Relaxed crystal structures

V6MnGe (Pm-3), relaxed in r2SCAN:
{"group": "Pm-3", "cell": {"a": 4.713}, "sites": [["V", "6f", 0.2435, 0, 0.5], ["Mn", "1a", 0, 0, 0], ["Ge", "1b", 0.5, 0.5, 0.5]]}

V6MnGe (Pmna), relaxed in r2SCAN:
{"group": "Pmna", "cell": {"a": 4.734, "b": 6.685, "c": 6.617}, "sites": [["Mn", "2a", 0, 0, 0], ["Ge", "2c", 0.5, 0.5, 0], ["V", "4g", 0.25, 0.2443, 0.25], ["V", "4h", 0, 0.3734, 0.8746], ["V", "4h", 0, 0.1229, 0.6236]]}

MnIr4 (I4/m), relaxed in r2SCAN:
{"group": "I4/m", "cell": {"a": 6.044, "c": 3.837}, "sites": [["Mn", "2a", 0, 0, 0], ["Ir", "8h", 0.1986, 0.3976, 0]]}
